Relaxed structures: Fm-3m Ir2P(100) on I4/mmm TiAl3(001)

1 cell of Ir2P(100) on 1 of TiAl3(001), with [01-1] along [100]; the film is strained by −2.4% and −2.4% in the plane and +0.9% along its normal. The learned potential PET-MAD placed the film on the substrate, for up to three pairs of terminations. DFT then relaxed up to 6 Å on each side of the interface, with the rest of the substrate held and the rest of the film rigid, and the same atoms of each slab alone.

The interface (9 Al, 10 Ir, 5 P and 3 Ti atoms), relaxed in r2SCAN+rVV10:
27
Lattice="3.8156 0 0 0 3.8156 0 0 0 38.4" pbc="T T F"
Al 1.906 0.002 6.763
Al 0 1.908 6.763
Ti 0.001 3.814 8.803
Al 1.907 1.908 8.862
Al 1.907 0 10.948
Al 0 1.907 10.949
Al 3.814 0 13.079
Ti 1.906 1.908 13.085
Al 1.905 0 15.224
Al 3.813 1.908 15.224
Ti 3.811 0.001 17.449
Al 1.903 1.909 17.384
Ir 1.902 0.001 19.222
Ir 3.81 1.909 19.221
P 1.902 1.909 20.691
Ir 1.901 0.001 22.052
Ir 3.809 1.909 22.052
P 3.808 0.002 23.454
Ir 1.901 0.002 24.854
Ir 3.808 1.91 24.854
P 1.901 1.91 26.249
Ir 1.902 0.001 27.624
Ir 3.809 1.91 27.624
P 3.809 0.002 29.038
Ir 1.901 0.001 30.419
Ir 3.808 1.908 30.419
P 1.899 1.908 31.73

The strained slab of Fm-3m Ir2P(100) alone (10 Ir and 5 P atoms), relaxed in r2SCAN+rVV10:
15
Lattice="3.8156 0 0 0 3.8156 0 0 0 25.6" pbc="T T F"
Ir 1.898 0.005 6.581
Ir 3.803 1.915 6.583
P 1.895 1.912 7.917
Ir 1.894 0.004 9.322
Ir 3.803 1.912 9.322
P 3.802 0.004 10.722
Ir 1.894 0.004 12.101
Ir 3.801 1.912 12.101
P 1.894 1.912 13.495
Ir 1.895 0.004 14.871
Ir 3.803 1.912 14.87
P 3.802 0.005 16.285
Ir 1.894 0.003 17.666
Ir 3.802 1.911 17.665
P 1.892 1.91 18.977

The interface (9 Al, 10 Ir, 5 P and 3 Ti atoms), relaxed in r2SCAN+rVV10:
27
Lattice="3.8156 0 0 0 3.8156 0 0 0 38.4" pbc="T T F"
Al 3.814 3.811 6.795
Ti 1.906 1.902 6.9
Al 3.814 1.909 8.945
Al 1.904 3.814 8.945
Ti 0 0 11.147
Al 1.907 1.908 11.083
Al 1.907 0 13.268
Al 3.815 1.908 13.27
Al 3.815 0 15.362
Ti 1.907 1.908 15.411
Al 1.907 0 17.432
Al 3.815 1.908 17.537
Ir 1.907 1.908 19.08
Ir 3.815 0 19.277
P 1.907 0 20.634
Ir 1.907 1.908 21.96
Ir 3.815 0 22.06
P 0 1.908 23.416
Ir 0 0 24.81
Ir 1.908 1.908 24.81
P 1.908 0 26.205
Ir 0.001 0 27.58
Ir 1.909 1.907 27.581
P 0 1.908 28.995
Ir 1.908 1.907 30.376
Ir 0 3.814 30.375
P 1.906 3.814 31.686
